Relaxed surfaces of AlOF (Pnma)

Miller indices refer to the conventional cell with roughly a = 9.0 Å, b = 8.5 Å, c = 4.8 Å. A slab's termination, or an adsorbate's site, needn't be the most stable one. Unless it was free, the lattice is the bulk crystal's, which may come from another functional.

A (101) slab (36 Al, 36 F and 36 O atoms), relaxed in r2SCAN+rVV10:
108
Lattice="8.4785 0 0 0 10.1763 0 0 0 28.5737" pbc="T T F"
F 2.12 9.76 6.645
F 6.359 5.306 6.877
Al 2.12 9.27 8.206
Al 6.359 5.491 8.513
O 2.12 3.09 8.648
F 5.048 6.956 8.648
F 7.67 6.956 8.648
O 2.12 7.532 8.804
O 0.591 9.497 9.073
O 3.648 9.497 9.073
O 4.989 4.425 9.195
O 7.728 4.425 9.195
Al 0.544 3.224 9.273
Al 3.695 3.224 9.273
F 4.537 1.677 9.381
F 8.181 1.677 9.381
Al 0.497 7.713 9.626
Al 3.742 7.713 9.626
Al 4.702 0.063 10.306
Al 8.015 0.063 10.306
F 0.574 6.236 10.691
F 3.666 6.236 10.691
O 6.359 5.955 10.848
O 4.949 8.5 10.823
O 7.769 8.5 10.823
Al 4.843 4.884 10.949
Al 7.875 4.884 10.949
O 6.359 0.682 10.973
O 0.688 3.593 11.042
O 3.551 3.593 11.042
F 2.12 8.304 11.238
Al 6.359 7.662 11.344
F 6.359 3.485 11.422
F 0.566 0.606 11.629
F 3.673 0.606 11.629
Al 2.12 3.665 12.011
Al 6.359 1.926 12.285
F 4.785 5.066 12.736
F 7.933 5.066 12.736
F 2.12 2.172 12.989
Al 2.12 8.215 12.951
O 2.12 4.999 13.137
F 6.359 7.61 13.122
O 4.966 1.98 13.344
O 7.751 1.98 13.344
Al 0.639 0.772 13.489
Al 3.6 0.772 13.489
O 0.716 7.339 13.492
O 3.523 7.339 13.492
O 2.12 9.896 13.514
F 4.745 9.581 13.723
F 7.972 9.581 13.723
Al 0.622 5.594 14.008
Al 3.618 5.594 14.008
Al 4.861 7.95 14.565
Al 7.857 7.95 14.565
F 0.506 3.964 14.85
F 3.733 3.964 14.85
Al 4.878 2.596 15.085
Al 7.84 2.596 15.085
O 6.359 3.648 15.06
O 4.955 6.205 15.082
O 7.762 6.205 15.082
O 0.727 1.388 15.229
O 3.512 1.388 15.229
O 6.359 8.545 15.437
F 2.12 5.934 15.452
F 6.359 1.196 15.585
Al 6.359 5.329 15.622
F 0.546 8.478 15.837
F 3.693 8.478 15.837
Al 2.12 1.442 16.289
Al 6.359 9.879 16.562
F 4.805 2.762 16.945
F 7.912 2.762 16.945
Al 2.12 5.882 17.23
F 2.12 10.06 17.152
F 6.359 5.241 17.336
O 4.927 9.951 17.531
O 7.791 9.951 17.531
O 2.12 2.686 17.6
Al 0.604 8.66 17.625
Al 3.635 8.66 17.625
O 2.12 7.59 17.726
O 0.71 5.044 17.751
O 3.529 5.044 17.751
F 4.813 7.309 17.883
F 7.905 7.309 17.883
Al 0.463 3.305 18.268
Al 3.776 3.305 18.268
Al 4.736 5.831 18.948
Al 7.982 5.831 18.948
F 0.298 1.691 19.193
F 3.941 1.691 19.193
Al 4.784 0.144 19.3
Al 7.934 0.144 19.3
O 0.75 9.119 19.379
O 3.489 9.119 19.379
O 4.83 4.047 19.501
O 7.888 4.047 19.501
O 6.359 6.012 19.77
O 6.359 0.278 19.926
F 0.809 6.588 19.926
F 3.431 6.588 19.926
Al 2.12 8.053 20.061
Al 6.359 4.275 20.368
F 2.12 8.238 21.697
F 6.359 3.785 21.929

A (210) slab (36 Al, 36 F and 36 O atoms), relaxed in r2SCAN+rVV10:
108
Lattice="4.8057 0 0 0 19.1834 0 0 0 25.3863" pbc="T T F"
F 2.729 8.264 6.008
F 4.479 17.856 6.008
O 1.393 4.564 7.165
O 1.01 14.156 7.165
F 3.989 6.296 7.498
Al 2.904 7.678 7.516
F 3.22 15.888 7.498
Al 4.305 17.27 7.516
O 2.53 1.502 7.667
O 4.678 11.093 7.667
Al 1.859 3.052 7.788
Al 0.544 12.644 7.788
Al 0.658 5.641 8.258
Al 1.745 15.233 8.258
F 0.313 2.638 8.538
O 1.523 7.156 8.48
F 2.09 12.23 8.538
O 0.88 16.748 8.48
O 3.414 8.684 8.871
O 3.795 18.276 8.871
Al 2.913 0.596 9.053
Al 4.296 10.188 9.053
F 2.827 3.69 9.153
F 4.381 13.282 9.153
F 1.342 0.057 9.804
O 0.165 4.959 9.827
F 1.06 9.648 9.804
O 2.238 14.551 9.827
Al 4.345 3.228 10.044
Al 2.111 7.998 10.046
Al 2.864 12.82 10.044
Al 0.292 17.589 10.046
O 3.7 1.519 10.323
O 3.509 11.111 10.323
F 3.021 6.489 10.495
F 4.188 16.081 10.495
F 0.621 7.389 10.902
F 1.782 16.98 10.902
O 0.867 2.668 11.182
O 1.535 12.259 11.182
Al 4.538 5.901 11.331
Al 2.671 15.492 11.331
Al 0.176 1.01 11.499
Al 2.226 10.602 11.499
F 3.355 4.035 11.569
O 2.671 8.839 11.574
F 3.853 13.626 11.569
O 4.538 18.43 11.574
Al 1.772 3.645 12.293
Al 0.631 13.237 12.293
F 1.733 0.612 12.384
F 0.67 10.203 12.384
O 0.953 5.155 12.475
O 1.45 14.747 12.475
O 3.853 6.534 12.912
O 3.356 16.126 12.912
F 4.136 1.486 13.003
F 3.073 11.077 13.003
Al 3.034 8.044 13.093
Al 4.175 17.636 13.093
O 2.135 2.85 13.812
F 1.45 7.654 13.817
O 0.268 12.442 13.812
F 0.953 17.246 13.817
Al 2.579 1.087 13.887
Al 4.629 10.679 13.887
Al 0.268 5.788 14.055
Al 2.135 15.38 14.055
O 3.938 9.021 14.204
O 3.27 18.613 14.204
F 4.184 4.3 14.485
F 3.024 13.892 14.485
F 1.785 5.199 14.891
F 0.618 14.791 14.891
O 1.297 0.578 15.063
O 1.106 10.17 15.063
Al 2.695 3.691 15.34
Al 0.461 8.461 15.342
Al 4.514 13.283 15.34
Al 1.942 18.053 15.342
F 3.745 2.04 15.582
O 4.641 6.73 15.559
F 3.463 11.632 15.582
O 2.568 16.321 15.559
F 1.979 7.998 16.233
F 0.424 17.59 16.233
Al 0.51 1.501 16.334
Al 1.893 11.093 16.334
O 1.392 3.005 16.515
O 1.011 12.596 16.515
F 4.493 9.051 16.849
F 2.716 18.642 16.849
O 3.283 4.533 16.907
O 3.926 14.124 16.907
Al 4.147 6.048 17.128
Al 3.061 15.639 17.128
Al 2.947 8.637 17.599
Al 4.262 18.228 17.599
O 0.128 0.595 17.72
O 2.275 10.187 17.72
Al 1.902 4.011 17.87
F 0.817 5.392 17.888
Al 0.501 13.602 17.87
F 1.586 14.984 17.888
O 3.413 7.125 18.221
O 3.796 16.717 18.221
F 2.076 3.425 19.379
F 0.327 13.017 19.379

A (001) slab (36 Al, 36 F and 36 O atoms), relaxed in r2SCAN+rVV10:
108
Lattice="8.4785 0 0 0 8.9701 0 0 0 32.7402" pbc="T T F"
F 2.12 8.626 6.99
Al 2.12 8.735 8.621
F 6.359 4.403 9.101
O 0.55 0.293 9.291
O 3.689 0.293 9.291
F 4.875 6.67 9.841
F 7.843 6.67 9.841
O 2.12 7.36 9.815
Al 4.776 1.212 10.262
Al 7.941 1.212 10.262
O 6.359 2.065 10.294
Al 0.498 7.694 10.504
Al 3.741 7.694 10.504
Al 6.359 3.993 10.685
F 0.547 2.41 10.921
F 3.692 2.41 10.921
O 4.93 8.869 11.417
O 7.788 8.869 11.417
O 4.995 4.325 11.773
O 7.722 4.325 11.773
F 2.12 8.947 11.784
F 0.6 6.743 12.094
F 3.64 6.743 12.094
Al 6.359 8.304 12.21
Al 0.514 3.279 12.534
Al 3.726 3.279 12.534
O 6.359 6.602 12.539
O 2.12 2.465 12.927
Al 4.834 5.714 12.954
Al 7.884 5.714 12.954
Al 2.12 0.7 13.326
F 4.799 2.169 13.356
F 7.918 2.169 13.356
O 0.718 4.642 13.678
O 3.521 4.642 13.678
F 6.359 0.165 13.798
O 0.731 0.171 14.232
O 3.508 0.171 14.232
F 6.359 4.668 14.166
F 4.725 6.721 14.507
F 7.993 6.721 14.507
Al 2.12 5.154 14.569
Al 4.867 1.173 14.911
Al 7.851 1.173 14.911
O 2.12 6.86 14.961
O 6.359 2.106 15.395
Al 0.62 7.781 15.449
Al 3.62 7.781 15.449
Al 6.359 3.834 15.712
F 0.502 2.276 15.771
F 3.738 2.276 15.771
F 2.12 4.285 16.119
O 4.951 8.826 16.154
O 7.767 8.826 16.154
O 4.951 4.341 16.586
O 7.767 4.341 16.586
F 2.12 8.77 16.622
F 0.502 6.761 16.969
F 3.738 6.761 16.969
Al 6.359 8.319 17.028
Al 0.62 3.296 17.292
Al 3.62 3.296 17.292
O 6.359 6.591 17.345
O 2.12 2.375 17.779
Al 4.867 5.658 17.829
Al 7.851 5.658 17.829
Al 2.12 0.669 18.171
F 4.725 2.236 18.233
F 7.993 2.236 18.233
O 0.731 4.656 18.508
O 3.508 4.656 18.508
F 6.359 0.183 18.574
F 6.359 4.65 18.942
O 0.718 0.157 19.062
O 3.521 0.157 19.062
Al 2.12 5.185 19.414
F 4.799 6.654 19.385
F 7.918 6.654 19.385
Al 4.834 1.228 19.787
Al 7.884 1.228 19.787
O 2.12 6.95 19.813
O 6.359 2.117 20.201
Al 0.514 7.764 20.206
Al 3.726 7.764 20.206
Al 6.359 3.819 20.531
F 0.6 2.258 20.646
F 3.64 2.258 20.646
F 2.12 4.462 20.956
O 4.995 8.81 20.967
O 7.722 8.81 20.967
O 4.93 4.384 21.323
O 7.788 4.384 21.323
F 0.547 6.895 21.819
F 3.692 6.895 21.819
Al 6.359 8.478 22.055
Al 0.498 3.209 22.236
Al 3.741 3.209 22.236
O 6.359 6.55 22.446
Al 4.776 5.697 22.478
Al 7.941 5.697 22.478
F 4.875 2.185 22.899
F 7.843 2.185 22.899
O 2.12 2.875 22.925
O 0.55 4.778 23.449
O 3.689 4.778 23.449
F 6.359 8.888 23.639
Al 2.12 4.25 24.119
F 2.12 4.141 25.75

A (110) slab (24 Al, 24 F and 24 O atoms), relaxed in r2SCAN+rVV10:
72
Lattice="4.8057 0 0 0 12.3429 0 0 0 26.4144" pbc="T T F"
O 4.603 0.388 7.088
O 3.143 10.042 7.4
O 1.025 3.44 7.572
Al 0.504 1.805 7.691
Al 4.088 11.351 7.969
F 3.092 7.478 8.086
F 2.058 1.179 8.223
F 0.697 7.895 8.32
Al 2.131 9.053 8.333
F 3.32 5.051 8.477
F 0.835 10.512 8.631
Al 1.793 4.169 8.914
Al 4.349 6.525 8.896
F 4.355 1.975 9.191
O 0.888 5.542 9.589
O 3.401 11.863 9.553
Al 2.817 1.246 9.831
O 2.501 9.284 10.074
O 2.231 2.986 10.189
Al 2.102 11.04 10.493
O 3.867 6.827 10.572
O 1.466 0.388 10.753
F 4.225 4.173 11.319
Al 2.949 8.112 11.275
F 0.564 10.395 11.269
Al 0.311 5.72 11.368
F 3.802 1.563 11.588
F 1.392 7.451 11.788
Al 2.693 3.351 11.917
F 1.832 4.937 11.957
Al 0.595 0.973 12.128
F 2.969 11.011 12.085
O 3.823 8.694 12.639
O 1.44 2.332 12.787
Al 4.511 10.387 12.834
O 4.599 6.087 13.1
O 0.207 12.08 13.315
O 3.366 3.492 13.628
Al 0.294 7.78 13.581
O 0.983 9.472 13.776
Al 4.211 4.851 14.286
F 1.837 7.156 14.329
F 2.974 0.887 14.457
Al 2.113 2.473 14.498
F 3.414 10.716 14.626
F 1.004 4.261 14.826
Al 4.495 0.104 15.046
F 0.58 1.651 15.096
F 4.242 7.772 15.145
Al 1.856 10.055 15.139
O 3.34 5.436 15.661
O 0.938 11.34 15.842
Al 2.703 7.127 15.921
O 2.574 2.838 16.225
O 2.305 8.883 16.341
Al 1.989 4.578 16.584
O 3.917 0.282 16.825
O 1.404 6.303 16.862
F 0.45 3.849 17.223
Al 3.013 1.655 17.5
Al 0.456 11.642 17.518
F 3.97 7.655 17.784
F 1.485 0.773 17.937
Al 2.675 9.114 18.081
F 4.109 10.272 18.094
F 2.747 4.645 18.192
F 1.713 10.689 18.329
Al 0.718 6.816 18.446
Al 4.301 4.019 18.723
O 3.781 2.384 18.842
O 1.663 8.125 19.014
O 0.202 5.436 19.326

A (100) slab (24 Al, 24 F and 24 O atoms), relaxed in r2SCAN+rVV10:
72
Lattice="4.8057 0 0 0 8.4785 0 0 0 31.6065" pbc="T T F"
O 1.525 0.604 7.026
O 1.525 3.635 7.026
F 1.455 6.359 6.991
Al 1.126 2.12 7.627
Al 1.927 4.947 8.053
Al 1.927 7.771 8.053
O 2.695 6.359 8.956
F 3.018 0.436 9.056
F 3.018 3.803 9.056
F 0.527 4.874 9.137
F 0.527 7.843 9.137
O 0.245 2.12 9.18
Al 4.484 0.619 10.118
Al 4.484 3.62 10.118
Al 2.991 6.359 10.688
F 3.376 2.12 11.059
O 3.807 4.931 11.228
O 3.807 7.787 11.228
O 0.956 0.714 11.437
O 0.956 3.525 11.437
F 1.395 6.359 11.499
Al 1.82 2.12 11.963
Al 0.295 4.855 12.515
Al 0.295 7.863 12.515
O 4.608 6.359 13.442
F 1.822 4.75 13.523
F 1.822 7.968 13.523
F 4.233 0.521 13.609
F 4.233 3.718 13.609
O 2.207 2.12 13.672
Al 2.704 0.621 14.61
Al 2.704 3.619 14.61
Al 4.236 6.359 15.154
F 3.802 2.12 15.611
O 3.371 4.952 15.68
O 3.371 7.765 15.68
O 1.435 0.713 15.927
O 1.435 3.526 15.927
F 1.004 6.359 15.995
Al 0.57 2.12 16.452
Al 2.101 4.86 16.996
Al 2.101 7.858 16.996
O 2.598 6.359 17.934
F 0.572 4.76 17.997
F 0.572 7.958 17.997
F 2.983 0.51 18.084
F 2.983 3.729 18.084
O 0.198 2.12 18.165
Al 4.51 0.615 19.091
Al 4.51 3.624 19.091
Al 2.986 6.359 19.644
F 3.411 2.12 20.107
O 3.85 4.953 20.17
O 3.85 7.764 20.17
O 0.998 0.692 20.378
O 0.998 3.548 20.378
F 1.43 6.359 20.547
Al 1.814 2.12 20.918
Al 0.322 4.858 21.489
Al 0.322 7.86 21.489
O 4.561 6.359 22.427
F 4.278 0.635 22.469
F 4.278 3.604 22.469
F 1.788 4.675 22.55
F 1.788 8.042 22.55
O 2.111 2.12 22.651
Al 2.879 0.708 23.553
Al 2.879 3.531 23.553
Al 3.679 6.359 23.98
F 3.351 2.12 24.615
O 3.281 4.843 24.58
O 3.281 7.874 24.58

A (101) slab (60 Al, 60 F and 60 O atoms), relaxed in r2SCAN+rVV10 with the first 72 atoms held:
180
Lattice="8.4785 0 0 0 10.1763 0 0 0 37.0458" pbc="T T F"
Al 4.858 7.964 14.59
Al 7.859 7.964 14.59
F 0.516 3.966 14.841
F 3.723 3.966 14.841
Al 4.858 2.596 15.111
Al 7.859 2.596 15.111
O 6.359 3.649 15.105
O 4.95 6.202 15.083
O 7.768 6.202 15.083
O 0.71 1.337 15.202
O 3.529 1.337 15.202
F 2.12 5.94 15.432
O 6.359 8.541 15.47
F 6.359 1.192 15.614
Al 6.359 5.333 15.595
F 0.516 8.498 15.88
F 3.723 8.498 15.88
Al 2.12 1.392 16.21
Al 6.359 9.883 16.6
F 4.755 2.777 16.93
F 7.963 2.777 16.93
Al 2.12 5.942 17.215
F 2.12 10.083 17.195
O 2.12 2.734 17.34
F 6.359 5.335 17.378
O 4.95 9.937 17.607
O 7.768 9.937 17.607
O 0.71 5.073 17.727
O 3.529 5.073 17.727
O 2.12 7.626 17.705
Al 0.619 8.678 17.699
Al 3.62 8.678 17.699
F 4.755 7.308 17.968
F 7.963 7.308 17.968
Al 0.619 3.311 18.22
Al 3.62 3.311 18.22
Al 4.858 5.694 18.826
Al 7.859 5.694 18.826
F 0.516 1.697 19.077
F 3.723 1.697 19.077
Al 4.858 0.327 19.347
Al 7.859 0.327 19.347
O 6.359 1.379 19.341
O 4.95 3.933 19.319
O 7.768 3.933 19.319
O 0.71 9.244 19.438
O 3.529 9.244 19.438
F 2.12 3.67 19.668
O 6.359 6.272 19.706
Al 6.359 3.063 19.831
F 6.359 9.099 19.85
F 0.516 6.229 20.116
F 3.723 6.229 20.116
Al 2.12 9.299 20.446
Al 6.359 7.613 20.836
F 4.755 0.507 21.166
F 7.963 0.507 21.166
F 2.12 7.814 21.431
Al 2.12 3.673 21.451
O 2.12 0.464 21.576
F 6.359 3.066 21.614
O 4.95 7.668 21.843
O 7.768 7.668 21.843
O 2.12 5.357 21.941
Al 0.619 6.409 21.935
Al 3.62 6.409 21.935
O 0.71 2.803 21.963
O 3.529 2.803 21.963
F 4.755 5.039 22.204
F 7.963 5.039 22.204
Al 0.619 1.042 22.456
Al 3.62 1.042 22.456
F 2.12 9.761 6.646
F 6.359 5.316 6.877
Al 2.12 9.273 8.207
Al 6.359 5.501 8.513
O 2.12 3.098 8.645
F 5.047 6.962 8.647
F 7.671 6.962 8.647
O 2.12 7.537 8.807
O 0.59 9.502 9.073
O 3.649 9.502 9.073
O 4.991 4.432 9.193
O 7.727 4.432 9.193
Al 0.544 3.231 9.27
Al 3.696 3.231 9.27
F 4.537 1.683 9.37
F 8.181 1.683 9.37
Al 0.496 7.719 9.629
Al 3.743 7.719 9.629
Al 4.708 0.07 10.3
Al 8.009 0.07 10.3
F 0.571 6.242 10.693
F 3.669 6.242 10.693
O 6.359 5.963 10.849
O 4.951 8.508 10.826
O 7.767 8.508 10.826
Al 4.845 4.89 10.948
Al 7.872 4.89 10.948
O 6.359 0.694 10.971
O 0.686 3.598 11.039
O 3.554 3.598 11.039
F 2.12 8.296 11.241
F 6.359 3.495 11.42
Al 6.359 7.67 11.356
F 0.56 0.618 11.619
F 3.679 0.618 11.619
Al 2.12 3.668 12.006
Al 6.359 1.938 12.291
F 4.786 5.074 12.737
F 7.932 5.074 12.737
F 2.12 2.181 12.984
Al 2.12 8.218 12.956
O 2.12 5.011 13.121
F 6.359 7.607 13.136
O 4.97 1.993 13.351
O 7.748 1.993 13.351
Al 0.625 0.766 13.468
Al 3.615 0.766 13.468
O 0.717 7.349 13.51
O 3.522 7.349 13.51
O 2.12 9.901 13.493
F 4.759 9.575 13.712
F 7.959 9.575 13.712
Al 0.629 5.598 14.003
Al 3.61 5.598 14.003
Al 4.868 3.408 23.043
Al 7.85 3.408 23.043
F 0.52 9.607 23.334
F 3.719 9.607 23.334
O 4.956 1.657 23.536
O 7.762 1.657 23.536
Al 4.864 8.239 23.578
Al 7.854 8.239 23.578
O 6.359 9.281 23.553
O 0.731 7.012 23.695
O 3.508 7.012 23.695
F 2.12 1.398 23.91
O 6.359 3.995 23.925
Al 6.359 0.788 24.09
F 6.359 6.824 24.061
F 0.547 3.931 24.308
F 3.693 3.931 24.308
Al 2.12 7.067 24.755
Al 6.359 5.338 25.04
F 4.8 8.387 25.426
F 7.918 8.387 25.426
F 2.12 5.51 25.626
Al 2.12 1.335 25.69
F 6.359 0.709 25.804
O 4.925 5.407 26.007
O 7.793 5.407 26.007
Al 0.606 4.115 26.097
Al 3.633 4.115 26.097
O 2.12 8.311 26.074
O 0.711 0.498 26.219
O 3.528 0.498 26.219
O 2.12 3.042 26.197
F 4.81 2.764 26.353
F 7.908 2.764 26.353
Al 0.469 8.935 26.746
Al 3.77 8.935 26.746
Al 4.735 1.286 27.416
Al 7.982 1.286 27.416
F 0.298 7.322 27.676
F 3.942 7.322 27.676
Al 4.783 5.774 27.776
Al 7.935 5.774 27.776
O 0.751 4.573 27.853
O 3.488 4.573 27.853
O 4.829 9.68 27.973
O 7.889 9.68 27.973
O 6.359 1.468 28.239
F 0.808 2.043 28.399
F 3.431 2.043 28.399
O 6.359 5.907 28.401
Al 2.12 3.504 28.533
Al 6.359 9.909 28.839
F 2.12 3.69 30.169
F 6.359 9.42 30.4
